Relaxed structures: Pnma Pt2Ge3(100) on Im-3m W(110)

4 cells of Pt2Ge3(100) on 12 of W(110), with [001] along [001]; the film is strained by +1.8% and −2.4% in the plane and +0.7% along its normal. The learned potential PET-MAD placed the film on the substrate, for up to three pairs of terminations. DFT then relaxed up to 6 Å on each side of the interface, with the rest of the substrate held and the rest of the film rigid, and the same atoms of each slab alone.

The interface (48 Ge, 32 Pt and 72 W atoms), relaxed in r2SCAN+rVV10:
152
Lattice="-3.6475 -5.1584 0 10.9426 -7.7376 0 0 0 43.2" pbc="T T F"
W 5.472 -11.604 7.602
W 1.825 -9.024 7.602
W 4.56 -9.024 7.602
W 7.296 -9.024 7.602
W -1.823 -6.445 7.602
W 0.913 -6.445 7.602
W 3.648 -6.445 7.602
W 6.384 -6.445 7.602
W -2.735 -3.866 7.602
W 0.001 -3.866 7.602
W 2.737 -3.866 7.602
W -0.911 -1.287 7.602
W 3.649 -10.315 9.753
W 6.384 -10.315 9.753
W 0.001 -7.736 9.753
W 2.737 -7.736 9.753
W 5.473 -7.736 9.753
W 8.208 -7.736 9.753
W -3.646 -5.157 9.753
W -0.911 -5.157 9.753
W 1.825 -5.157 9.753
W 4.561 -5.157 9.753
W -1.823 -2.578 9.753
W 0.913 -2.578 9.753
W 4.559 -9.027 11.981
W 7.295 -9.027 11.981
W 0.912 -6.448 11.981
W 3.648 -6.448 11.981
W 6.383 -6.448 11.981
W 9.119 -6.448 11.981
W -2.736 -3.869 11.981
W 0 -3.869 11.981
W 2.736 -3.869 11.981
W 5.471 -3.869 11.981
W -0.912 -1.29 11.981
W 1.824 -1.29 11.981
W 6.395 -10.322 14.219
W 2.735 -7.739 14.2
W 5.482 -7.747 14.221
W 8.211 -7.738 14.232
W 1.811 -5.152 14.221
W 4.558 -5.161 14.208
W 7.302 -5.168 14.212
W -0.921 -5.149 14.22
W -1.825 -2.582 14.233
W 0.91 -2.575 14.232
W 3.637 -2.576 14.212
W -0.001 -0.001 14.228
W 1.827 -9.023 16.382
W 4.57 -9.042 16.419
W 0.894 -6.442 16.419
W 3.648 -6.448 16.426
W 7.322 -9.03 16.495
W 6.388 -6.462 16.462
W 9.126 -6.452 16.467
W -1.83 -6.443 16.467
W -2.733 -3.865 16.476
W 2.721 -3.869 16.462
W -0.011 -3.845 16.495
W -0.919 -1.3 16.468
W 3.665 -10.28 18.622
W 2.706 -7.779 18.577
W 5.428 -7.778 18.637
W 0.029 -7.708 18.62
W 1.8 -5.213 18.639
W 4.604 -5.094 18.553
W -0.026 -0.036 18.607
W 6.375 -10.297 18.733
W 8.229 -7.727 18.685
W -0.89 -5.158 18.734
W 0.916 -2.555 18.686
W -1.851 -2.617 18.844
Pt 3.671 -6.421 20.525
Pt 6.509 -6.617 20.758
Pt 2.546 -3.808 20.756
Ge -2.917 -4.145 20.902
Ge 5.343 -4.064 20.863
Pt -0.816 -1.161 20.917
Ge 5.083 -10.749 20.963
Ge 7.506 -8.968 20.954
Ge -0.871 -6.529 20.965
Ge -0.004 -3.65 20.955
Ge 4.686 -7.979 21.98
Ge 1.861 -5.982 21.977
Pt 6.265 -11.886 22.775
Pt 3.314 -9.829 22.805
Pt 0.584 -7.9 22.806
Pt -2.342 -5.804 22.777
Ge 8.374 -8.582 23.559
Ge 0.071 -2.713 23.562
Ge 5.629 -6.604 23.76
Ge 2.852 -4.642 23.759
Ge 5.288 -10.133 24.308
Ge -0.362 -6.14 24.308
Ge 2.47 -8.125 24.422
Ge -2.977 -4.222 24.552
Pt 6.601 -8.238 25.386
Pt 0.987 -4.269 25.387
Pt -1.654 -2.35 25.396
Pt 3.786 -6.264 25.459
Pt 9.326 -7.133 25.65
Pt 6.591 -5.199 25.65
Pt 3.855 -3.265 25.65
Pt 1.119 -1.33 25.65
Ge 6.999 -10.425 26.696
Ge 4.263 -8.491 26.696
Ge 1.528 -6.556 26.696
Ge -1.208 -4.622 26.696
Ge 7.539 -6.751 27.398
Ge 4.803 -4.817 27.398
Ge 2.067 -2.882 27.398
Ge -0.668 -0.948 27.398
Pt 6.17 -8.708 28.348
Pt 3.434 -6.773 28.348
Pt 0.699 -4.839 28.348
Pt -2.037 -2.905 28.348
Ge 4.833 -10.611 29.322
Ge 2.098 -8.676 29.322
Ge -0.638 -6.742 29.322
Ge -3.374 -4.807 29.322
Ge 8.026 -8.999 29.995
Ge 5.29 -7.064 29.995
Ge 2.554 -5.13 29.995
Ge -0.181 -3.195 29.995
Pt 9.36 -7.103 30.945
Pt 6.624 -5.168 30.945
Pt 3.889 -3.234 30.945
Pt 1.153 -1.299 30.945
Ge 7.091 -10.317 31.919
Ge 4.355 -8.382 31.919
Ge 1.619 -6.448 31.919
Ge -1.116 -4.513 31.919
Ge 7.455 -6.898 32.655
Ge 4.72 -4.964 32.655
Ge 1.984 -3.029 32.655
Ge -0.751 -1.095 32.655
Pt 6.148 -8.746 33.703
Pt 3.413 -6.812 33.703
Pt 0.677 -4.877 33.703
Pt -2.058 -2.943 33.703
Pt 6.088 -11.734 33.809
Pt 3.352 -9.8 33.809
Pt 0.617 -7.865 33.809
Pt -2.119 -5.931 33.809
Ge 8.375 -8.502 34.967
Ge 5.639 -6.568 34.967
Ge 2.904 -4.634 34.967
Ge 0.168 -2.699 34.967
Ge 5.133 -10.18 35.591
Ge 2.398 -8.246 35.591
Ge -0.338 -6.311 35.591
Ge -3.074 -4.377 35.591

The strained slab of Pnma Pt2Ge3(100) alone (48 Ge and 32 Pt atoms), relaxed in r2SCAN+rVV10:
80
Lattice="-3.6475 -5.1584 0 10.9426 -7.7376 0 0 0 28.8" pbc="T T F"
Pt 3.871 -6.152 6.84
Ge 4.67 -10.876 6.896
Ge -0.853 -6.971 6.896
Ge 7.098 -9.767 7.488
Ge -0.617 -4.315 7.498
Ge 4.573 -8.277 7.568
Ge 1.634 -6.196 7.569
Ge 5.163 -4.321 7.643
Ge -0.53 -0.765 7.894
Pt 6.78 -7.337 8.078
Pt 1.779 -3.8 8.081
Pt -2.003 -2.845 8.986
Pt 5.909 -11.59 9.078
Pt 3.498 -9.88 9.12
Pt 0.476 -7.743 9.12
Pt -1.941 -6.041 9.078
Ge 8.209 -8.394 9.986
Ge 0.303 -2.805 9.988
Ge 5.66 -6.602 10.141
Ge 2.845 -4.611 10.142
Ge 2.487 -8.104 10.568
Ge -3.06 -4.341 10.68
Ge 5.254 -10.006 10.881
Ge -0.229 -6.129 10.881
Pt 3.788 -6.263 11.739
Pt 6.58 -8.167 11.898
Pt 1.062 -4.266 11.898
Pt -1.687 -2.4 11.901
Pt 9.347 -7.106 12.044
Pt 6.611 -5.172 12.044
Pt 3.875 -3.238 12.044
Pt 1.14 -1.303 12.044
Ge 7.019 -10.398 13.09
Ge 4.284 -8.464 13.09
Ge 1.548 -6.529 13.09
Ge -1.187 -4.595 13.09
Ge 7.559 -6.724 13.792
Ge 4.823 -4.79 13.792
Ge 2.088 -2.855 13.792
Ge -0.648 -0.921 13.792
Pt 6.19 -8.681 14.742
Pt 3.455 -6.746 14.742
Pt 0.719 -4.812 14.742
Pt -2.017 -2.878 14.742
Ge 4.854 -10.584 15.717
Ge 2.118 -8.649 15.717
Ge -0.618 -6.715 15.717
Ge -3.353 -4.78 15.717
Ge 8.046 -8.972 16.389
Ge 5.31 -7.037 16.389
Ge 2.575 -5.103 16.389
Ge -0.161 -3.168 16.389
Pt 9.38 -7.076 17.34
Pt 6.645 -5.141 17.34
Pt 3.909 -3.207 17.34
Pt 1.173 -1.272 17.34
Ge 7.111 -10.29 18.313
Ge 4.376 -8.355 18.313
Ge 1.64 -6.421 18.313
Ge -1.096 -4.486 18.313
Ge 7.476 -6.871 19.049
Ge 4.74 -4.937 19.049
Ge 2.005 -3.002 19.049
Ge -0.731 -1.068 19.049
Pt 6.169 -8.719 20.097
Pt 3.433 -6.785 20.097
Pt 0.698 -4.85 20.097
Pt -2.038 -2.916 20.097
Pt 6.108 -11.707 20.204
Pt 3.373 -9.773 20.204
Pt 0.637 -7.838 20.204
Pt -2.099 -5.904 20.204
Ge 8.396 -8.475 21.361
Ge 5.66 -6.541 21.361
Ge 2.924 -4.607 21.361
Ge 0.189 -2.672 21.361
Ge 5.154 -10.153 21.985
Ge 2.418 -8.219 21.985
Ge -0.317 -6.284 21.985
Ge -3.053 -4.35 21.985

The interface (48 Ge, 32 Pt and 72 W atoms), relaxed in r2SCAN+rVV10:
152
Lattice="-3.6475 -5.1584 0 10.9426 -7.7376 0 0 0 43.2" pbc="T T F"
W 5.472 -11.604 7.436
W 1.825 -9.024 7.436
W 4.56 -9.024 7.436
W 7.296 -9.024 7.436
W -1.823 -6.445 7.436
W 0.913 -6.445 7.436
W 3.648 -6.445 7.436
W 6.384 -6.445 7.436
W -2.735 -3.866 7.436
W 0.001 -3.866 7.436
W 2.737 -3.866 7.436
W -0.911 -1.287 7.436
W 3.649 -10.315 9.587
W 6.384 -10.315 9.587
W 0.001 -7.736 9.587
W 2.737 -7.736 9.587
W 5.473 -7.736 9.587
W 8.208 -7.736 9.587
W -3.646 -5.157 9.587
W -0.911 -5.157 9.587
W 1.825 -5.157 9.587
W 4.561 -5.157 9.587
W -1.823 -2.578 9.587
W 0.913 -2.578 9.587
W 4.559 -9.027 11.815
W 7.295 -9.027 11.815
W 0.912 -6.448 11.815
W 3.648 -6.448 11.815
W 6.383 -6.448 11.815
W 9.119 -6.448 11.815
W -2.736 -3.869 11.815
W 0 -3.869 11.815
W 2.736 -3.869 11.815
W 5.471 -3.869 11.815
W -0.912 -1.29 11.815
W 1.824 -1.29 11.815
W -0.912 -5.16 14.043
W 1.823 -5.16 14.049
W 4.562 -5.162 14.05
W 0.905 -2.579 14.042
W 3.649 -10.316 14.061
W 6.381 -10.313 14.061
W 9.113 -10.315 14.059
W 2.74 -7.74 14.053
W 5.477 -7.742 14.054
W 8.214 -7.738 14.062
W 10.934 -7.734 14.058
W 3.655 -2.588 14.057
W -0.001 -3.87 16.247
W 1.82 -1.288 16.24
W 5.472 -11.598 16.304
W 8.209 -11.592 16.295
W 4.552 -9.028 16.309
W 7.298 -9.02 16.292
W 10.03 -9.024 16.315
W 0.917 -6.461 16.294
W 3.643 -6.46 16.262
W 6.401 -6.436 16.281
W 2.74 -3.865 16.271
W 5.48 -3.877 16.308
W 5.515 -7.699 18.447
W -0.923 -5.183 18.399
W 4.526 -5.177 18.432
W 0.921 -2.615 18.413
W 6.376 -10.292 18.495
W 2.747 -7.703 18.527
W 8.22 -7.725 18.512
W -3.624 -5.157 18.533
W 1.823 -5.166 18.491
W 3.653 -2.596 18.534
W 9.099 -10.329 18.564
W 7.279 -5.165 18.606
Ge 0.05 -3.91 20.421
Ge 1.898 -1.398 20.407
Ge 4.49 -8.587 20.561
Ge 5.191 -4.227 20.62
Ge 7.356 -10.708 20.746
Ge 9.706 -8.555 20.696
Ge 7.32 -7.082 20.838
Ge 1.942 -6.449 20.759
Pt -1.572 -2.99 22.169
Pt 3.561 -10.109 22.345
Pt 6.296 -8.888 22.337
Pt 3.713 -7.074 22.449
Pt 0.807 -7.944 22.53
Pt 0.873 -4.936 22.458
Pt 6.328 -11.971 22.606
Pt -1.815 -5.934 22.734
Ge 3.205 -4.75 23.339
Ge 8.577 -8.637 23.459
Ge 5.912 -6.647 23.504
Ge 0.56 -2.676 23.501
Ge 5.317 -10.38 24.206
Ge 2.608 -8.493 24.159
Ge -0.077 -6.457 24.335
Ge -2.841 -4.469 24.326
Pt 6.698 -8.389 25.189
Pt 3.972 -6.442 25.2
Pt 1.274 -4.504 25.213
Pt -1.468 -2.565 25.153
Ge 8.048 -6.494 26.154
Ge 5.312 -4.56 26.154
Ge 2.577 -2.626 26.154
Ge -0.159 -0.691 26.154
Ge 7.593 -10.044 26.823
Ge 4.857 -8.11 26.823
Ge 2.121 -6.176 26.823
Ge -0.614 -4.241 26.823
Pt 6.259 -11.947 27.797
Pt 3.523 -10.013 27.797
Pt 0.787 -8.078 27.797
Pt -1.948 -6.144 27.797
Ge 8.538 -8.746 28.748
Ge 5.802 -6.811 28.748
Ge 3.066 -4.877 28.748
Ge 0.331 -2.943 28.748
Ge 5.428 -10.229 29.454
Ge 2.692 -8.294 29.454
Ge -0.043 -6.36 29.454
Ge -2.779 -4.425 29.454
Pt 6.752 -8.362 30.496
Pt 4.016 -6.428 30.496
Pt 1.28 -4.493 30.496
Pt -1.455 -2.559 30.496
Pt 9.554 -7.286 30.721
Pt 6.818 -5.352 30.721
Pt 4.082 -3.418 30.721
Pt 1.347 -1.483 30.721
Ge 7.233 -10.578 31.756
Ge 4.497 -8.644 31.756
Ge 1.762 -6.709 31.756
Ge -0.974 -4.775 31.756
Ge 7.764 -6.917 32.468
Ge 5.028 -4.983 32.468
Ge 2.293 -3.049 32.468
Ge -0.443 -1.114 32.468
Pt 6.395 -8.859 33.43
Pt 3.659 -6.925 33.43
Pt 0.924 -4.99 33.43
Pt -1.812 -3.056 33.43
Ge 5.066 -10.751 34.367
Ge 2.331 -8.816 34.367
Ge -0.405 -6.882 34.367
Ge -3.141 -4.947 34.367
Ge 8.199 -9.211 35.143
Ge 5.463 -7.277 35.143
Ge 2.728 -5.343 35.143
Ge -0.008 -3.408 35.143
Pt 9.532 -7.334 35.759
Pt 6.797 -5.399 35.759
Pt 4.061 -3.465 35.759
Pt 1.325 -1.53 35.759

The strained slab of Pnma Pt2Ge3(100) alone (48 Ge and 32 Pt atoms), relaxed in r2SCAN+rVV10:
80
Lattice="-3.6475 -5.1584 0 10.9426 -7.7376 0 0 0 28.8" pbc="T T F"
Ge 7.33 -10.443 6.766
Ge 4.594 -8.508 6.766
Ge 1.859 -6.574 6.766
Ge -0.877 -4.639 6.766
Ge 7.735 -6.968 7.523
Ge 5 -5.034 7.523
Ge 2.264 -3.099 7.523
Ge -0.472 -1.165 7.523
Pt 6.346 -8.933 8.553
Pt 3.61 -6.998 8.553
Pt 0.874 -5.064 8.553
Pt -1.861 -3.13 8.553
Pt 6.311 -11.883 8.71
Pt 3.576 -9.949 8.71
Pt 0.84 -8.014 8.71
Pt -1.895 -6.08 8.71
Ge 8.629 -8.605 9.764
Ge 5.893 -6.671 9.764
Ge 3.158 -4.737 9.764
Ge 0.422 -2.802 9.764
Ge 5.38 -10.299 10.497
Ge 2.644 -8.365 10.497
Ge -0.092 -6.431 10.497
Ge -2.827 -4.496 10.497
Pt 6.74 -8.374 11.453
Pt 4.004 -6.44 11.453
Pt 1.269 -4.505 11.453
Pt -1.467 -2.571 11.453
Ge 8.062 -6.496 12.398
Ge 5.327 -4.561 12.398
Ge 2.591 -2.627 12.398
Ge -0.144 -0.693 12.398
Ge 7.607 -10.046 13.066
Ge 4.871 -8.111 13.066
Ge 2.136 -6.177 13.066
Ge -0.6 -4.243 13.066
Pt 6.273 -11.948 14.04
Pt 3.538 -10.014 14.04
Pt 0.802 -8.08 14.04
Pt -1.934 -6.145 14.04
Ge 8.552 -8.747 14.992
Ge 5.816 -6.813 14.992
Ge 3.081 -4.879 14.992
Ge 0.345 -2.944 14.992
Ge 5.442 -10.23 15.698
Ge 2.707 -8.296 15.698
Ge -0.029 -6.361 15.698
Ge -2.765 -4.427 15.698
Pt 6.766 -8.363 16.74
Pt 4.03 -6.429 16.74
Pt 1.295 -4.495 16.74
Pt -1.441 -2.56 16.74
Pt 9.568 -7.288 16.965
Pt 6.832 -5.354 16.965
Pt 4.097 -3.419 16.965
Pt 1.361 -1.485 16.965
Ge 7.247 -10.58 17.999
Ge 4.512 -8.645 17.999
Ge 1.776 -6.711 17.999
Ge -0.959 -4.777 17.999
Ge 7.778 -6.919 18.711
Ge 5.043 -4.984 18.711
Ge 2.307 -3.05 18.711
Ge -0.428 -1.116 18.711
Pt 6.409 -8.861 19.673
Pt 3.674 -6.926 19.673
Pt 0.938 -4.992 19.673
Pt -1.798 -3.058 19.673
Ge 5.081 -10.752 20.611
Ge 2.345 -8.818 20.611
Ge -0.391 -6.883 20.611
Ge -3.126 -4.949 20.611
Ge 8.213 -9.213 21.387
Ge 5.478 -7.278 21.387
Ge 2.742 -5.344 21.387
Ge 0.006 -3.41 21.387
Pt 9.547 -7.335 22.003
Pt 6.811 -5.401 22.003
Pt 4.076 -3.466 22.003
Pt 1.34 -1.532 22.003
